Relaxed surfaces of TeSeCd2 (I-42d)

Miller indices refer to the conventional cell with roughly a = 6.3 Å, c = 12.7 Å. A slab's termination, or an adsorbate's site, needn't be the most stable one. Unless it was free, the lattice is the bulk crystal's, which may come from another functional.

A (102) slab (20 Cd, 10 Se and 10 Te atoms), relaxed in r2SCAN:
40
Lattice="6.3461 0 0 0 17.9319 0 0 0 23.542" pbc="T T F"
Te 6.343 13.39 6.983
Te 0.046 17.913 6.993
Se 0.077 4.53 7.219
Se 0.012 8.978 7.207
Cd 5.163 2.339 7.764
Cd 5.225 6.736 7.838
Cd 5.001 15.669 7.826
Cd 5.061 11.113 7.906
Cd 1.537 13.435 9.337
Cd 1.431 9.065 9.425
Cd 1.431 17.818 9.444
Te 3.047 2.225 9.55
Cd 1.326 4.485 9.542
Se 3.032 11.211 9.546
Se 3.037 15.663 9.54
Te 3.045 6.738 9.556
Te 6.26 13.434 11.698
Cd 4.649 15.778 11.675
Se 6.268 17.921 11.697
Cd 4.795 2.233 11.771
Se 6.268 4.477 11.845
Te 6.26 8.963 11.844
Cd 4.498 11.199 11.771
Cd 4.649 6.619 11.867
Te 3.047 2.24 13.992
Se 3.037 6.735 14.002
Se 3.032 11.187 13.996
Te 3.045 15.659 13.986
Cd 1.326 17.913 14
Cd 1.431 4.58 14.098
Cd 1.431 13.332 14.117
Cd 1.537 8.963 14.205
Cd 5.061 11.284 15.636
Cd 5.001 6.729 15.716
Cd 5.225 15.661 15.704
Cd 5.163 2.127 15.778
Se 0.012 13.419 16.335
Se 0.077 17.867 16.323
Te 0.046 4.484 16.549
Te 6.343 9.007 16.559
